Relaxed structures from a DFT study of gaseous Hf(OH)3; name: trihydroxohafnium

They can include metastable forms and fragments. An ion may have rearranged or come apart. Learned potentials proposed many of the starting structures.

The neutral form of Hf(OH)3 (3 H, 1 Hf and 3 O atoms, doublet), relaxed in ωB97X-D3(BJ):
7
pbc="F F F"
Hf -0.003 -0.002 -0.004
O -0.212 -1.09 1.578
H -0.348 -1.587 2.378
O 1.19 -0.572 -1.412
H 1.792 -0.887 -2.077
O -0.978 1.657 -0.174
H -1.441 2.48 -0.29

The cation of Hf(OH)3 (3 H, 1 Hf and 3 O atoms, charge +1, singlet), relaxed in ωB97X-D3(BJ):
7
pbc="F F F"
Hf 0.442 0.289 0.218
O 0.014 -0.976 1.537
H -0.333 -1.668 2.102
O 1.113 -0.459 -1.366
H 1.293 -0.912 -2.192
O -0.879 1.595 -0.051
H -1.649 2.131 -0.247

The anion of Hf(OH)3 (3 H, 1 Hf and 3 O atoms, charge -1, singlet), relaxed in ωB97X-D3(BJ):
7
pbc="F F F"
Hf -0.044 -0.06 -0.022
O 0.278 -1.305 1.506
H 0.89 -0.956 2.169
O 0.844 -0.477 -1.761
H 1.592 0.1 -1.969
O -1.802 0.883 -0.087
H -1.758 1.816 0.163
